Relaxed surfaces of Hf3Pb2C2 (C2/m)

Miller indices refer to the conventional cell with roughly a = 5.8 Å, b = 3.3 Å, c = 13.6 Å, beta = 93.8°. A slab's termination, or an adsorbate's site, needn't be the most stable one. Unless it was free, the lattice is the bulk crystal's, which may come from another functional.

A (001) slab (2 C, 3 Hf and 2 Pb atoms), relaxed in r2SCAN:
7
Lattice="3.3127 0 0 -1.6563 2.8947 0 0 0 25.3444" pbc="T T F"
Pb 1.656 2.883 7.44
Hf 1.656 0.964 10.138
C 0 1.931 11.288
Hf 0 0 12.672
C 1.656 0.964 14.056
Hf 0 1.93 15.206
Pb 0 0.012 17.905

A (112) slab (8 C, 12 Hf and 8 Pb atoms), relaxed in r2SCAN:
28
Lattice="3.3351 0 0 -0.7848 15.014 0 0 0 24.2794" pbc="T T F"
Pb 1.492 8.223 7.492
Hf -0.058 5.465 7.782
C 1.615 4.082 8.02
Hf -0.03 2.448 8.446
Pb 0.897 11.626 8.398
C 1.648 0.81 8.549
Hf 2.537 14.402 8.884
Hf 1.633 4.37 10.312
Pb 0.027 7.21 10.364
C -0.026 2.872 10.63
Hf 1.651 1.219 10.895
Pb 2.485 10.4 11.036
C 2.54 14.574 11.094
Hf 0.875 13.12 11.435
Hf -0.015 3.076 12.844
C 1.656 1.623 13.185
Pb 1.711 5.796 13.243
Hf 2.545 14.977 13.385
C 0.886 13.324 13.65
Pb 0.833 8.986 13.916
Hf 2.563 11.827 13.968
Hf 1.658 1.794 15.396
C -0.003 0.372 15.73
Hf 0.891 13.748 15.833
Pb -0.036 4.571 15.882
C 2.581 12.115 16.26
Hf 0.918 10.732 16.497
Pb 2.704 7.973 16.788

A (110) slab (8 C, 12 Hf and 8 Pb atoms), relaxed in r2SCAN:
28
Lattice="3.3351 0 0 -0.7401 13.6924 0 0 0 28.9525" pbc="T T F"
Pb 1.699 4.61 6.976
Hf 0.03 2.276 8.415
C 1.701 1.168 9.281
Pb 0.031 5.032 9.931
Hf -0.705 13.595 10.369
Hf 1.694 2.457 11.171
C 0.973 12.178 11.169
C 0.03 1.258 12.13
Hf 2.642 11.042 12.084
Pb 1.005 8.408 12.799
Hf 0.961 13.577 13.088
Pb 1.575 5.082 13.192
Hf 0.018 2.424 14.02
C 2.641 12.166 13.997
Hf 0.976 11.001 14.933
C 1.688 1.26 14.956
Pb 2.755 8.344 15.76
Hf -0.707 13.541 15.864
Pb -0.01 5.018 16.154
C 0.965 12.168 16.823
Hf 1.687 2.384 16.869
C 0.021 1.248 17.783
Hf 2.636 10.968 17.782
Hf 0.959 13.523 18.584
Pb 0.964 8.394 19.022
C 2.629 12.258 19.671
Hf 0.964 11.15 20.538
Pb 2.631 8.815 21.976

A (118) slab (16 C, 24 Hf and 16 Pb atoms), relaxed in r2SCAN with the first 36 atoms held:
56
Lattice="3.3351 0 0 -0.9188 27.1303 0 0 0 31.2328" pbc="T T F"
Pb 0.731 17.115 11.851
Hf 0 0 11.99
Hf 0.787 21.717 12.225
C 1.659 1.525 12.7
C 2.447 23.123 12.731
Hf -0.016 2.931 13.206
Pb 2.421 14.633 13.302
Hf 0.771 24.648 13.441
Pb 0.04 7.532 13.58
Hf 2.477 19.234 13.676
C 0.802 20.64 14.181
C 2.43 26.173 14.15
Hf 1.674 0.448 14.656
Pb 0.776 12.15 14.752
Hf 2.461 22.165 14.891
Pb 1.73 5.05 15.03
Hf 0.832 16.752 15.126
C 2.491 18.157 15.632
C 0.785 23.69 15.601
Hf 2.445 25.096 16.107
Pb 2.466 9.667 16.202
Hf 0.816 19.682 16.342
Pb 0.085 2.567 16.481
Hf 2.522 14.269 16.577
C 0.846 15.675 17.082
C 2.475 21.208 17.051
Hf 0.8 22.613 17.557
Pb 0.82 7.185 17.653
Hf 2.506 17.2 17.792
Pb 1.775 0.085 17.931
Hf 0.876 11.786 18.027
C 2.536 13.192 18.533
C 0.83 18.725 18.502
Hf 2.49 20.131 19.007
Hf 0.86 14.717 19.242
Pb -0.789 24.732 19.382
Pb 2.424 24.718 7.459
Pb 0.762 22.168 8.726
Hf 0.752 26.713 9.35
C -0.001 0.971 9.843
Pb 2.444 19.621 10.336
Hf 1.661 2.386 10.631
Hf 2.433 24.213 10.765
C -0.011 4.009 11.194
C 0.759 25.606 11.28
Hf 1.658 5.262 11.833
Hf 2.538 9.455 19.4
C 0.871 10.708 20.039
C 2.518 16.242 19.953
Hf 0.844 17.635 20.467
Hf 2.534 12.331 20.602
Pb 0.833 22.226 20.897
C 0.861 13.746 21.39
Hf 2.525 15.134 21.883
Pb 2.515 19.679 22.507
Pb 0.852 17.129 23.774
